Relaxed structures from a DFT study of Fe on Al's site in RuAl (Pm-3m)

They can include metastable forms and reference structures, such as a clean host or a free molecule. Learned potentials proposed many of the starting structures, and made any amorphous part.

A periodic cell (Al63FeRu64, net moment 3.5 μB), relaxed in PBEsol:
128
Lattice="11.9032 0 0 0 11.9032 0 0 0 11.9032" pbc="T T T"
Ru 0.018 0.018 0.016
Ru 2.96 0.018 0.015
Ru 0.017 2.958 0.016
Ru 2.961 2.958 0.016
Ru 5.953 5.951 0.001
Ru 8.93 5.951 0.002
Ru 5.952 8.928 0.001
Ru 8.93 8.928 0.002
Fe 1.489 1.488 1.485
Al 4.469 1.488 1.487
Al 7.44 1.488 1.487
Al 10.412 1.488 1.487
Al 1.489 4.467 1.485
Al 4.461 4.46 1.487
Al 7.441 4.456 1.487
Al 10.421 4.46 1.487
Al 1.489 7.44 1.487
Al 4.458 7.44 1.487
Al 7.441 7.44 1.487
Al 10.425 7.439 1.487
Al 1.49 10.412 1.486
Al 4.461 10.42 1.487
Al 7.441 10.423 1.487
Al 10.42 10.42 1.487
Ru 0.019 0.018 2.958
Ru 2.959 0.018 2.958
Ru 0.019 2.958 2.958
Ru 2.96 2.959 2.957
Ru 5.947 2.978 2.977
Ru 8.935 2.978 2.976
Ru 0 5.945 2.976
Ru 2.979 5.946 2.976
Ru 5.952 5.951 2.972
Ru 8.93 5.951 2.972
Ru -0.001 8.934 2.976
Ru 2.979 8.934 2.976
Ru 5.952 8.929 2.972
Ru 8.93 8.928 2.972
Ru 5.947 11.901 2.977
Ru 8.935 11.902 2.977
Al 1.49 1.488 4.467
Al 4.462 1.488 4.459
Al 7.441 1.488 4.455
Al 10.42 1.488 4.459
Al 1.49 4.46 4.459
Al 4.468 4.467 4.465
Al 7.441 4.463 4.461
Al 10.414 4.467 4.465
Al 1.489 7.44 4.455
Al 4.464 7.439 4.461
Al 7.441 7.44 4.457
Al 10.418 7.439 4.461
Al 1.49 10.419 4.459
Al 4.468 10.413 4.465
Al 7.441 10.416 4.462
Al 10.414 10.413 4.465
Ru 5.952 0.002 5.95
Ru 8.93 0.003 5.95
Ru 0 2.978 5.944
Ru 2.979 2.978 5.944
Ru 5.952 2.974 5.95
Ru 8.93 2.974 5.95
Ru 0.004 5.951 5.95
Ru 2.975 5.951 5.95
Ru 0.004 8.929 5.95
Ru 2.975 8.928 5.95
Ru 0 11.902 5.944
Ru 2.979 11.902 5.944
Ru 5.955 5.953 5.952
Ru 8.927 5.953 5.952
Ru 5.955 8.926 5.952
Ru 8.928 8.926 5.952
Al 1.489 1.488 7.439
Al 4.458 1.488 7.438
Al 7.441 1.488 7.438
Al 10.424 1.488 7.438
Al 1.489 4.456 7.439
Al 4.464 4.463 7.438
Al 7.441 4.459 7.438
Al 10.418 4.463 7.438
Al 1.489 7.44 7.438
Al 4.46 7.44 7.438
Al 7.441 7.44 7.438
Al 10.422 7.439 7.438
Al 1.49 10.423 7.438
Al 4.464 10.416 7.438
Al 7.441 10.42 7.438
Al 10.418 10.417 7.438
Ru 5.953 0.002 8.927
Ru 8.929 0.002 8.927
Ru -0.001 2.978 8.933
Ru 2.98 2.978 8.932
Ru 5.952 2.974 8.927
Ru 8.93 2.974 8.927
Ru 0.004 5.951 8.927
Ru 2.975 5.951 8.927
Ru 5.955 5.953 8.925
Ru 8.927 5.953 8.925
Ru 0.004 8.928 8.927
Ru 2.975 8.928 8.927
Ru 5.955 8.926 8.925
Ru 8.928 8.926 8.925
Ru -0.001 11.902 8.933
Ru 2.979 11.902 8.932
Al 1.489 1.489 10.41
Al 4.462 1.488 10.417
Al 7.441 1.488 10.422
Al 10.42 1.487 10.417
Al 1.489 4.46 10.419
Al 4.468 4.467 10.411
Al 7.441 4.463 10.415
Al 10.414 4.467 10.411
Al 1.489 7.44 10.422
Al 4.465 7.44 10.415
Al 7.441 7.44 10.419
Al 10.418 7.44 10.415
Al 1.49 10.419 10.418
Al 4.468 10.412 10.411
Al 7.441 10.416 10.415
Al 10.414 10.413 10.411
Ru 5.947 2.978 11.9
Ru 8.935 2.978 11.9
Ru -0.001 5.946 11.9
Ru 2.979 5.946 11.9
Ru -0.001 8.934 11.9
Ru 2.979 8.933 11.9
Ru 5.947 11.901 11.9
Ru 8.935 11.902 11.9

A periodic cell (Al63FeRu64, net moment 2.8 μB), relaxed in PBEsol:
128
Lattice="11.9032 0 0 0 11.9032 0 0 0 11.9032" pbc="T T T"
Ru 0.02 0.02 0.02
Ru 2.956 0.02 0.02
Ru 0.02 2.956 0.02
Ru 2.956 2.956 0.02
Ru 5.95 5.95 0.003
Ru 8.929 5.95 0.003
Ru 5.95 8.929 0.003
Ru 8.929 8.929 0.003
Fe 1.488 1.488 1.488
Al 4.471 1.488 1.488
Al 7.44 1.488 1.488
Al 10.408 1.488 1.488
Al 1.488 4.471 1.488
Al 4.461 4.461 1.488
Al 7.44 4.458 1.488
Al 10.418 4.461 1.488
Al 1.488 7.44 1.488
Al 4.458 7.44 1.488
Al 7.44 7.44 1.488
Al 10.421 7.44 1.488
Al 1.488 10.408 1.488
Al 4.461 10.418 1.488
Al 7.44 10.421 1.488
Al 10.418 10.418 1.488
Ru 0.02 0.02 2.956
Ru 2.956 0.02 2.956
Ru 0.02 2.956 2.956
Ru 2.956 2.956 2.956
Ru 5.945 2.978 2.978
Ru 8.934 2.978 2.978
Ru 2.978 5.945 2.978
Ru 11.901 5.945 2.978
Ru 5.95 5.95 2.973
Ru 8.929 5.95 2.973
Ru 2.978 8.934 2.978
Ru 5.95 8.929 2.973
Ru 8.929 8.929 2.973
Ru 11.901 8.934 2.978
Ru 5.945 11.901 2.978
Ru 8.934 11.901 2.978
Al 1.488 1.488 4.471
Al 4.461 1.488 4.461
Al 7.44 1.488 4.458
Al 10.418 1.488 4.461
Al 1.488 4.461 4.461
Al 4.468 4.468 4.468
Al 7.44 4.464 4.464
Al 10.411 4.468 4.468
Al 1.488 7.44 4.458
Al 4.464 7.44 4.464
Al 7.44 7.44 4.459
Al 10.415 7.44 4.464
Al 1.488 10.418 4.461
Al 4.468 10.411 4.468
Al 7.44 10.415 4.464
Al 10.411 10.411 4.468
Ru 2.978 2.978 5.945
Ru 11.901 2.978 5.945
Ru 2.978 11.901 5.945
Ru 11.901 11.901 5.945
Ru 5.95 0.003 5.95
Ru 8.929 0.003 5.95
Ru 5.95 2.973 5.95
Ru 8.929 2.973 5.95
Ru 0.003 5.95 5.95
Ru 2.973 5.95 5.95
Ru 5.953 5.953 5.953
Ru 8.926 5.953 5.953
Ru 0.003 8.929 5.95
Ru 2.973 8.929 5.95
Ru 5.953 8.926 5.953
Ru 8.926 8.926 5.953
Al 1.488 1.488 7.44
Al 4.458 1.488 7.44
Al 7.44 1.488 7.44
Al 10.421 1.488 7.44
Al 1.488 4.458 7.44
Al 4.464 4.464 7.44
Al 7.44 4.459 7.44
Al 10.415 4.464 7.44
Al 1.488 7.44 7.44
Al 4.459 7.44 7.44
Al 7.44 7.44 7.44
Al 10.42 7.44 7.44
Al 1.488 10.421 7.44
Al 4.464 10.415 7.44
Al 7.44 10.42 7.44
Al 10.415 10.415 7.44
Ru 5.95 0.003 8.929
Ru 8.929 0.003 8.929
Ru 2.978 2.978 8.934
Ru 5.95 2.973 8.929
Ru 8.929 2.973 8.929
Ru 11.901 2.978 8.934
Ru 0.003 5.95 8.929
Ru 2.973 5.95 8.929
Ru 5.953 5.953 8.926
Ru 8.926 5.953 8.926
Ru 0.003 8.929 8.929
Ru 2.973 8.929 8.929
Ru 5.953 8.926 8.926
Ru 8.926 8.926 8.926
Ru 2.978 11.901 8.934
Ru 11.901 11.901 8.934
Al 1.488 1.488 10.408
Al 4.461 1.488 10.418
Al 7.44 1.488 10.421
Al 10.418 1.488 10.418
Al 1.488 4.461 10.418
Al 4.468 4.468 10.411
Al 7.44 4.464 10.415
Al 10.411 4.468 10.411
Al 1.488 7.44 10.421
Al 4.464 7.44 10.415
Al 7.44 7.44 10.42
Al 10.415 7.44 10.415
Al 1.488 10.418 10.418
Al 4.468 10.411 10.411
Al 7.44 10.415 10.415
Al 10.411 10.411 10.411
Ru 5.945 2.978 11.901
Ru 8.934 2.978 11.901
Ru 2.978 5.945 11.901
Ru 11.901 5.945 11.901
Ru 2.978 8.934 11.901
Ru 11.901 8.934 11.901
Ru 5.945 11.901 11.901
Ru 8.934 11.901 11.901

A periodic cell (Al63FeRu64, net moment 3.2 μB), relaxed in r2SCAN:
128
Lattice="11.9309 0 0 0 11.9309 0 0 0 11.9309" pbc="T T T"
Ru 0.014 0.014 0.014
Ru 2.968 0.014 0.014
Ru 0.014 2.968 0.014
Ru 2.968 2.968 0.014
Ru 5.965 5.965 0.002
Ru 8.949 5.965 0.002
Ru 5.965 8.949 0.002
Ru 8.949 8.949 0.002
Fe 1.491 1.491 1.491
Al 4.481 1.491 1.491
Al 7.457 1.491 1.491
Al 10.432 1.491 1.491
Al 1.491 4.481 1.491
Al 4.472 4.472 1.491
Al 7.457 4.469 1.491
Al 10.441 4.472 1.491
Al 1.491 7.457 1.491
Al 4.469 7.457 1.491
Al 7.457 7.457 1.491
Al 10.445 7.457 1.491
Al 1.491 10.432 1.491
Al 4.472 10.441 1.491
Al 7.457 10.445 1.491
Al 10.441 10.441 1.491
Ru 0.014 0.014 2.968
Ru 2.968 0.014 2.968
Ru 0.014 2.968 2.968
Ru 2.968 2.968 2.968
Ru 5.96 2.985 2.985
Ru 8.953 2.985 2.985
Ru 2.985 5.96 2.985
Ru 5.965 5.965 2.981
Ru 8.949 5.965 2.981
Ru 11.929 5.96 2.985
Ru 5.965 8.949 2.981
Ru 8.949 8.949 2.981
Ru 2.985 8.953 2.985
Ru 11.929 8.953 2.985
Ru 5.96 11.929 2.985
Ru 8.953 11.929 2.985
Al 1.491 1.491 4.481
Al 4.472 1.491 4.472
Al 7.457 1.491 4.469
Al 10.441 1.491 4.472
Al 1.491 4.472 4.472
Al 4.48 4.48 4.48
Al 7.457 4.475 4.475
Al 10.434 4.48 4.48
Al 1.491 7.457 4.469
Al 4.475 7.457 4.475
Al 7.457 7.457 4.47
Al 10.439 7.457 4.475
Al 1.491 10.441 4.472
Al 4.48 10.434 4.48
Al 7.457 10.439 4.475
Al 10.434 10.434 4.48
Ru 5.965 0.002 5.965
Ru 8.949 0.002 5.965
Ru 2.985 2.985 5.96
Ru 5.965 2.981 5.965
Ru 8.949 2.981 5.965
Ru 11.929 2.985 5.96
Ru 0.002 5.965 5.965
Ru 2.981 5.965 5.965
Ru 5.967 5.967 5.967
Ru 8.946 5.967 5.967
Ru 0.002 8.949 5.965
Ru 2.981 8.949 5.965
Ru 5.967 8.946 5.967
Ru 8.946 8.946 5.967
Ru 2.985 11.929 5.96
Ru 11.929 11.929 5.96
Al 1.491 1.491 7.457
Al 4.469 1.491 7.457
Al 7.457 1.491 7.457
Al 10.445 1.491 7.457
Al 1.491 4.469 7.457
Al 4.475 4.475 7.457
Al 7.457 4.47 7.457
Al 10.439 4.475 7.457
Al 1.491 7.457 7.457
Al 4.47 7.457 7.457
Al 7.457 7.457 7.457
Al 10.443 7.457 7.457
Al 1.491 10.445 7.457
Al 4.475 10.439 7.457
Al 7.457 10.443 7.457
Al 10.439 10.439 7.457
Ru 5.965 0.002 8.949
Ru 8.949 0.002 8.949
Ru 5.965 2.981 8.949
Ru 8.949 2.981 8.949
Ru 0.002 5.965 8.949
Ru 2.981 5.965 8.949
Ru 5.967 5.967 8.946
Ru 8.946 5.967 8.946
Ru 0.002 8.949 8.949
Ru 2.981 8.949 8.949
Ru 5.967 8.946 8.946
Ru 8.946 8.946 8.946
Ru 2.985 2.985 8.953
Ru 11.929 2.985 8.953
Ru 2.985 11.929 8.953
Ru 11.929 11.929 8.953
Al 1.491 1.491 10.432
Al 4.472 1.491 10.441
Al 7.457 1.491 10.445
Al 10.441 1.491 10.441
Al 1.491 4.472 10.441
Al 4.48 4.48 10.434
Al 7.457 4.475 10.439
Al 10.434 4.48 10.434
Al 1.491 7.457 10.445
Al 4.475 7.457 10.439
Al 7.457 7.457 10.443
Al 10.439 7.457 10.439
Al 1.491 10.441 10.441
Al 4.48 10.434 10.434
Al 7.457 10.439 10.439
Al 10.434 10.434 10.434
Ru 5.96 2.985 11.929
Ru 8.953 2.985 11.929
Ru 2.985 5.96 11.929
Ru 11.929 5.96 11.929
Ru 2.985 8.953 11.929
Ru 11.929 8.953 11.929
Ru 5.96 11.929 11.929
Ru 8.953 11.929 11.929

A periodic cell (Al63FeRu64, net moment 2.9 μB), relaxed in RPBE:
128
Lattice="12.0847 0 0 0 12.0847 0 0 0 12.0847" pbc="T T T"
Ru 0.016 0.016 0.016
Ru 3.005 0.016 0.016
Ru 0.016 3.005 0.016
Ru 3.005 3.005 0.016
Ru 6.042 6.042 0.002
Ru 9.064 6.042 0.002
Ru 6.042 9.064 0.002
Ru 9.064 9.064 0.002
Fe 1.511 1.511 1.511
Al 4.537 1.511 1.511
Al 7.553 1.511 1.511
Al 10.569 1.511 1.511
Al 1.511 4.537 1.511
Al 4.53 4.53 1.511
Al 7.553 4.526 1.511
Al 10.576 4.53 1.511
Al 1.511 7.553 1.511
Al 4.526 7.553 1.511
Al 7.553 7.553 1.511
Al 10.579 7.553 1.511
Al 1.511 10.569 1.511
Al 4.53 10.576 1.511
Al 7.553 10.579 1.511
Al 10.576 10.576 1.511
Ru 0.016 0.016 3.005
Ru 3.005 0.016 3.005
Ru 0.016 3.005 3.005
Ru 3.005 3.005 3.005
Ru 6.037 3.023 3.023
Ru 9.069 3.023 3.023
Ru 3.023 6.037 3.023
Ru 6.042 6.042 3.019
Ru 9.064 6.042 3.019
Ru 12.082 6.037 3.023
Ru 3.023 9.069 3.023
Ru 6.042 9.064 3.019
Ru 9.064 9.064 3.019
Ru 12.082 9.069 3.023
Ru 6.037 12.082 3.023
Ru 9.069 12.082 3.023
Al 1.511 1.511 4.537
Al 4.53 1.511 4.53
Al 7.553 1.511 4.526
Al 10.576 1.511 4.53
Al 1.511 4.53 4.53
Al 4.538 4.538 4.538
Al 7.553 4.532 4.532
Al 10.568 4.538 4.538
Al 1.511 7.553 4.526
Al 4.532 7.553 4.532
Al 7.553 7.553 4.527
Al 10.574 7.553 4.532
Al 1.511 10.576 4.53
Al 4.538 10.568 4.538
Al 7.553 10.574 4.532
Al 10.568 10.568 4.538
Ru 6.042 0.002 6.042
Ru 9.064 0.002 6.042
Ru 3.023 3.023 6.037
Ru 6.042 3.019 6.042
Ru 9.064 3.019 6.042
Ru 12.082 3.023 6.037
Ru 0.002 6.042 6.042
Ru 3.019 6.042 6.042
Ru 6.044 6.044 6.044
Ru 9.062 6.044 6.044
Ru 0.002 9.064 6.042
Ru 3.019 9.064 6.042
Ru 6.044 9.062 6.044
Ru 9.062 9.062 6.044
Ru 3.023 12.082 6.037
Ru 12.082 12.082 6.037
Al 1.511 1.511 7.553
Al 4.526 1.511 7.553
Al 7.553 1.511 7.553
Al 10.579 1.511 7.553
Al 1.511 4.526 7.553
Al 4.532 4.532 7.553
Al 7.553 4.527 7.553
Al 10.574 4.532 7.553
Al 1.511 7.553 7.553
Al 4.527 7.553 7.553
Al 7.553 7.553 7.553
Al 10.578 7.553 7.553
Al 1.511 10.579 7.553
Al 4.532 10.574 7.553
Al 7.553 10.578 7.553
Al 10.574 10.574 7.553
Ru 6.042 0.002 9.064
Ru 9.064 0.002 9.064
Ru 3.023 3.023 9.069
Ru 6.042 3.019 9.064
Ru 9.064 3.019 9.064
Ru 12.082 3.023 9.069
Ru 0.002 6.042 9.064
Ru 3.019 6.042 9.064
Ru 6.044 6.044 9.062
Ru 9.062 6.044 9.062
Ru 0.002 9.064 9.064
Ru 3.019 9.064 9.064
Ru 6.044 9.062 9.062
Ru 9.062 9.062 9.062
Ru 3.023 12.082 9.069
Ru 12.082 12.082 9.069
Al 1.511 1.511 10.569
Al 4.53 1.511 10.576
Al 7.553 1.511 10.579
Al 10.576 1.511 10.576
Al 1.511 4.53 10.576
Al 4.538 4.538 10.568
Al 7.553 4.532 10.574
Al 10.568 4.538 10.568
Al 1.511 7.553 10.579
Al 4.532 7.553 10.574
Al 7.553 7.553 10.578
Al 10.574 7.553 10.574
Al 1.511 10.576 10.576
Al 4.538 10.568 10.568
Al 7.553 10.574 10.574
Al 10.568 10.568 10.568
Ru 6.037 3.023 12.082
Ru 9.069 3.023 12.082
Ru 3.023 6.037 12.082
Ru 12.082 6.037 12.082
Ru 3.023 9.069 12.082
Ru 12.082 9.069 12.082
Ru 6.037 12.082 12.082
Ru 9.069 12.082 12.082
